Computed properties of Mg2TaAu3 (P-3m1)

Mg2TaAu3 was built from Mg2TaRh3 (P-3m1; itself a constructed crystal) by replacing Rh by Au.

The geometry is from r2SCAN (our DFT code, 500 eV cutoff) under symmetry constraints. Values from PBEsol (our DFT code) follow a separate relaxation.

Computing times, on virtual CPUs of a shared AMD EPYC server
Method | k-points | One run
r2SCAN (our DFT code) | 10×10×7 | 41 s on 1 CPU
PBEsol (our DFT code) | 10×10×7 | 33 s on 1 CPU
LAK (VASP) | 10×10×7 | not given
OFR2 (VASP) | 10×10×7 | not given
HSE06 (our DFT code) | 8×8×6 | 34 s on 6 CPUs
One run is the wall time to compute the 6-atom cell from scratch, at fixed geometry with those k-points, plus any analysis of its bands, orbitals and charges, which differs between methods.

The plasma energy is the unscreened one, from the bands' slopes on the Fermi surface, which was sampled on a fine grid of its own, and not on the k-mesh. It is not the plasmon's energy, which is shifted by transitions between bands. Among metals that have been measured, Drude fits to optical data mostly come within 10% of such values for simple and noble metals. They are up to about 40% lower for transition metals and their compounds, and lower still for strongly correlated ones. The mean over directions is a root mean square. Spin-orbit coupling can matter with Au and Ta: in tests on metals with 5d elements, it lowered the plasma energy by 5% typically and 17% at most. The resistivity is only the part that phonons cause in a perfect, ordered crystal, by the Boltzmann equation with harmonic phonons and no thermal expansion. In tests, half of 74 compounds measured 1.1 to 2 times r2SCAN's value, or 1.2 to 2.1 times PBEsol's, in part from their defects. A quarter measured more, carbides often several times as much, and a few about a third less than was computed. Spin-orbit coupling is left out, and can matter with Au or Ta: in tests with Ta, W, Re, Ir and Pt, leaving it out put the resistivity 4 to 36% low. The mean over directions is the inverse of the mean conductivity, and is near a polycrystal's value.

The crystal is trigonal (P-3m1). Its primitive cell in POSCAR format:
Mg2TaAu3
1.0
4.6459 0 0
-2.323 4.0235 0
0 0 5.6623
Mg Au Ta
2 3 1
Direct
0.3333 0.6667 0.3452
0.6667 0.3333 0.6548
0 0 0.5
0.3333 0.6667 0.8546
0.6667 0.3333 0.1454
0 0 0

At 0 K, r2SCAN finds no imaginary vibration in a supercell of 192 atoms.

Property | r2SCAN | PBEsol
Formation energy (eV/atom) | −0.319 | −0.322
Volume per atom (Å³) | 17.64 | 17.39
Resistivity from phonons at 300 K (mean over directions), in μΩ cm | 42.4 | 43.3
Drude plasma energy (mean over directions), in eV | 4.01 | 3.87

It has no band gap in r2SCAN. It has none in HSE06 either.